Relaxed point defects in LiPd2Mg (Fm-3m)

Each is one defect in a periodic cell, named by the atoms that it adds and removes. Nearby atoms may have rearranged, and its site needn't be the most stable one. Unless it was free, the lattice is the bulk crystal's, which may come from another functional.

One Pd vacancy (Li16Mg16Pd31), relaxed in r2SCAN:
63
Lattice="-6.1287 6.1287 -6.1287 6.1287 6.1287 -6.1287 6.1287 -6.1287 -6.1287" pbc="T T T"
Pd 4.623 4.623 -16.852
Mg 3.084 3.084 -15.328
Pd 4.57 1.531 -13.763
Pd 1.531 4.57 -13.763
Pd 4.631 4.631 -13.824
Li 3.075 3.075 -12.268
Mg 6.135 3.084 -12.277
Li 9.187 3.069 -12.262
Mg 3.084 6.135 -12.277
Li 6.124 6.124 -12.251
Li 3.069 9.187 -12.262
Mg 2.987 0.078 -12.18
Mg 0.078 2.987 -12.18
Pd 4.57 -1.505 -10.727
Pd 4.66 1.532 -10.725
Pd 7.661 1.532 -10.725
Pd 10.662 1.532 -10.725
Pd -1.505 4.57 -10.727
Pd 4.57 4.57 -10.724
Pd 1.532 4.66 -10.725
Pd 1.532 7.661 -10.725
Pd 1.532 10.662 -10.725
Mg 0.078 0.078 -9.271
Mg 2.987 2.987 -9.271
Mg 3.084 -3.071 -9.173
Li 3.075 -0.011 -9.182
Mg 6.135 -0.02 -9.173
Li 9.187 -0.004 -9.189
Mg -3.071 3.084 -9.173
Li -0.011 3.075 -9.182
Li 6.135 3.069 -9.189
Mg -0.02 6.135 -9.173
Li 3.069 6.135 -9.189
Mg 6.109 6.109 -9.2
Li -0.004 9.187 -9.189
Pd 1.531 -1.505 -7.688
Pd -1.505 1.531 -7.688
Pd 4.57 1.534 -7.688
Pd 7.661 1.532 -7.661
Pd 1.534 4.57 -7.688
Pd 4.562 4.562 -7.696
Pd 1.532 7.661 -7.661
Pd 4.623 -4.595 -7.634
Pd 4.631 -1.567 -7.626
Pd 1.532 1.532 -7.598
Pd -4.595 4.623 -7.634
Pd -1.567 4.631 -7.626
Mg 3.084 -0.02 -6.122
Li 6.124 0.006 -6.133
Mg -0.02 3.084 -6.122
Li 3.069 3.069 -6.122
Mg 6.109 3.058 -6.148
Li 0.006 6.124 -6.133
Mg 3.058 6.109 -6.148
Li 6.118 6.118 -6.139
Pd 1.532 -1.532 -4.596
Pd -1.532 1.532 -4.596
Pd 1.532 1.532 -4.596
Pd 4.596 1.532 -4.596
Pd 1.532 4.596 -4.596
Li 3.069 -0.004 -3.071
Li -0.004 3.069 -3.071
Pd 1.532 1.532 -1.595
